Relaxed surfaces of Sn3WO6 (P21/m)

Miller indices refer to the conventional cell with roughly a = 7.5 Å, b = 5.5 Å, c = 9.8 Å, beta = 112.5°. A slab's termination, or an adsorbate's site, needn't be the most stable one. Unless it was free, the lattice is the bulk crystal's, which may come from another functional.

A (001) slab (24 O, 12 Sn and 4 W atoms), relaxed in r2SCAN:
40
Lattice="5.5385 0 0 0 7.409 0 0 0 32.9034" pbc="T T F"
O 4.154 1.128 7.453
W 4.154 1.349 9.146
Sn 4.154 5.011 9.439
O 0.045 2.33 9.622
O 2.725 2.33 9.622
O 4.154 7.122 9.952
O 0.026 4.792 11.039
O 2.743 4.792 11.039
Sn 1.385 2.974 11.192
Sn 1.385 6.495 11.396
Sn 4.154 4.718 12.927
Sn 4.154 0.809 13.064
O 2.783 6.438 13.239
O 5.525 6.438 13.239
O 1.385 4.113 14.437
O 2.812 1.53 14.678
O 5.496 1.53 14.678
Sn 1.385 6.238 14.887
W 1.385 2.469 15.183
O 4.154 5.221 15.975
O 1.385 2.598 16.928
W 4.154 5.35 17.72
Sn 4.154 1.581 18.017
O 0.043 6.29 18.225
O 2.727 6.29 18.225
O 4.154 3.706 18.466
O 0.014 1.382 19.664
O 2.756 1.382 19.664
Sn 1.385 7.01 19.839
Sn 1.385 3.102 19.977
Sn 4.154 1.324 21.507
Sn 4.154 4.845 21.712
O 2.795 3.027 21.864
O 5.512 3.027 21.864
O 1.385 0.698 22.951
O 2.814 5.489 23.282
O 5.494 5.489 23.282
Sn 1.385 2.809 23.465
W 1.385 6.47 23.758
O 1.385 6.691 25.45

A (012) slab (48 O, 24 Sn and 8 W atoms), relaxed in r2SCAN:
80
Lattice="7.409 0 0 -3.4993 14.0292 0 0 0 27.7973" pbc="T T F"
O 1.364 13.116 7.518
O 1.07 0.804 7.772
O -1.456 9.615 7.998
O 2.218 3.427 8.191
O 3.633 11.441 8.174
O 4.457 6.308 8.281
Sn 0.407 8.714 8.549
Sn -1.679 11.619 8.501
W 2.051 12.118 8.738
Sn 4.389 8.418 8.832
W 1.357 2.024 8.942
Sn -1.134 5.482 9.033
O 0.874 10.763 9.089
Sn 2.928 5.229 9.216
Sn 5.041 1.985 9.293
O -0.245 2.525 9.631
O 4.651 4.088 9.751
O -1.177 7.684 9.773
O 2.439 1.381 10.234
O 2.27 13.111 10.2
O -2.185 10.721 10.669
O 1.421 8.511 10.769
O 4.885 1.947 11.434
O -1.008 5.435 11.377
O 3.985 7.29 11.505
O -1.197 13.126 11.81
Sn -1.248 7.522 11.889
Sn 4.753 4.185 12.114
W 2.333 7.77 12.086
Sn 0.791 4.302 12.171
W -2.098 11.641 12.189
Sn 3.07 1.089 12.335
Sn 6.578 1.055 12.482
Sn 1.512 11.767 12.456
O 1.393 6.356 12.665
O 3.663 12.008 12.8
O 1.337 13.835 13.033
O 6.487 3.351 13.142
O 2.48 8.912 13.409
O -1.203 10.755 13.431
O 1.613 4.185 14.366
O 5.339 6.027 14.388
O 1.332 11.589 14.656
O 6.482 1.105 14.765
O 4.157 2.931 14.997
O -0.983 8.584 15.133
Sn 6.307 3.173 15.342
Sn 1.242 13.884 15.315
Sn -2.66 13.85 15.462
W 2.508 3.298 15.609
Sn -0.381 10.637 15.626
W 5.487 7.17 15.711
Sn 3.067 10.755 15.683
Sn 1.658 7.418 15.908
O 1.607 1.814 15.987
O 3.835 7.649 16.292
O 1.419 9.504 16.42
O 2.934 12.992 16.363
O -1.011 6.429 17.029
O 2.596 4.219 17.128
O 5.549 1.829 17.597
O -2.029 13.559 17.563
O 1.588 7.256 18.025
O 3.168 10.852 18.046
O 0.656 12.415 18.166
Sn 2.778 12.955 18.504
Sn 4.891 9.71 18.581
O -0.464 4.177 18.708
Sn 1.545 9.457 18.764
W -0.947 12.915 18.856
Sn 3.431 6.521 18.965
W 5.768 2.822 19.059
Sn 0.003 6.225 19.248
Sn 2.09 3.32 19.297
O 3.362 8.631 19.516
O 4.186 3.498 19.623
O -1.808 11.512 19.607
O 1.867 5.324 19.8
O 2.839 0.106 20.025
O 6.455 1.824 20.28

A (011) slab (36 O, 18 Sn and 6 W atoms), relaxed in r2SCAN with the first 20 atoms held:
60
Lattice="7.409 0 0 -3.4993 10.2369 0 0 0 27.5569" pbc="T T F"
O -0.933 4.569 12.028
Sn 3.074 2.096 12.115
Sn 6.547 2.193 12.177
O 2.335 0.021 12.377
O -2.238 7.592 12.358
O 1.575 5.767 12.781
O 4.842 1.202 13.155
W -2.104 9.059 13.302
Sn 1.538 9.311 13.464
O 3.666 9.697 13.713
O 4.154 4.784 13.844
Sn -1.127 5.17 14.093
W 2.515 5.422 14.255
O -0.933 3.042 14.402
O -1.165 8.714 14.776
O 1.575 4.223 15.18
O 2.648 6.889 15.199
Sn 0.836 2.148 15.441
Sn 4.771 2.051 15.379
O 1.343 9.912 15.529
Sn 3.345 5.701 7.173
O 2.016 2.616 7.414
O -2.318 6.831 7.424
Sn -0.924 5.229 7.643
O 0.934 0.005 7.964
O 4.633 4.285 8.279
O 2.562 7.313 8.468
O -0.088 8.644 8.453
W 1.18 1.669 8.594
Sn 4.818 2.151 8.736
O -0.416 2.479 8.916
Sn -2.179 8.312 8.957
W 1.395 8.317 9.412
O -0.894 5.673 9.653
O 2.114 9.804 9.991
O 2.233 1.603 10.052
Sn 4.788 5.08 10.726
O 4.804 2.723 10.835
Sn 0.82 5.133 10.802
O 0.925 7.338 10.81
O 6.515 1.521 16.722
O -0.515 7.143 16.746
Sn -0.41 9.348 16.755
Sn 3.031 9.4 16.831
O 1.677 2.64 17.505
O 5.705 4.676 17.566
O 1.304 8.808 17.904
W -0.984 6.163 18.145
O 4.326 1.765 18.641
Sn 2.59 6.169 18.599
Sn 6.501 2.092 18.821
W 2.729 2.575 18.963
O 0.498 5.837 19.104
O -2.152 7.168 19.089
O 3.186 10.196 19.278
O 2.976 4.239 19.593
Sn 1.335 9.252 19.914
O 1.894 1.627 20.143
O 2.728 7.65 20.132
Sn -2.935 8.779 20.384

A (11-2) slab (48 O, 24 Sn and 8 W atoms), relaxed in r2SCAN with the first 30 atoms held:
80
Lattice="9.2503 0 0 -0.1847 10.9565 0 0 0 28.7308" pbc="T T F"
W 3.988 1.914 11.881
O 3.252 6.307 12.123
O 0.197 10.783 12.337
O 6.171 6.358 12.594
Sn 7.269 10.585 12.577
O 2.381 1.874 12.651
Sn 1.099 8.603 12.668
O 8.171 8.405 12.908
O 5.301 1.925 13.122
W 4.564 6.318 13.364
Sn 7.005 3.074 13.839
O 8.006 1.171 14.045
Sn 0.985 1.005 14.141
O 0.773 3.204 14.341
O 4.458 4.898 14.38
O 0.778 6.077 14.351
O 4.463 7.771 14.389
Sn 4.251 9.97 14.59
O 6.48 9.804 14.685
Sn 7.481 7.901 14.892
W 0.672 4.658 15.367
O -0.064 9.051 15.609
O 6.316 2.57 15.822
Sn 4.137 2.372 16.063
O 8.315 4.617 16.137
O 2.855 9.102 16.08
Sn 7.218 0.39 16.154
O 5.04 0.192 16.394
O 1.984 4.668 16.607
W 1.248 9.061 16.849
O 7.466 10.105 7.008
Sn 1.499 4.696 7.716
O 3.564 4.34 7.98
Sn 4.617 2.643 8.462
O 7.418 1.48 8.624
W 7.138 10.651 8.598
O 0.225 3.357 8.859
O 6.313 3.804 8.865
O 3.454 7.839 9.091
Sn 1.355 7.896 9.13
O 5.533 10.012 9.125
Sn 4.183 5.876 9.463
O 1.98 5.648 9.566
W 7.878 3.424 9.733
O 8.475 10.063 9.704
Sn 1.073 0.305 10.386
O 8.107 5.028 10.553
Sn 4.224 9.129 10.601
O 1.93 9.425 10.582
O 4.113 3.221 10.668
O 4.138 0.455 10.922
O 7.796 2.365 11.127
Sn 7.543 7.24 11.054
O 0.504 7.148 11.205
Sn 1.279 5.186 11.519
Sn 3.957 5.789 17.212
O 4.732 3.828 17.526
O 6.69 8.61 17.604
Sn 6.943 3.735 17.676
O 1.099 10.52 17.809
O 3.307 1.55 18.148
Sn 1.012 1.846 18.129
O 1.124 7.755 18.063
O 6.38 5.947 18.178
Sn 4.163 10.67 18.345
O 6.011 0.912 19.027
W 6.609 7.551 18.998
O 3.256 5.327 19.165
Sn 1.054 5.099 19.267
O 8.954 0.963 19.606
O 1.782 3.137 19.64
Sn 3.881 3.079 19.601
O 8.174 7.171 19.866
O 5.011 7.618 19.871
W 7.349 0.324 20.132
O 7.069 9.496 20.107
Sn 0.619 8.332 20.268
O 1.672 6.635 20.751
Sn 3.738 6.279 21.015
O 7.021 0.87 21.723
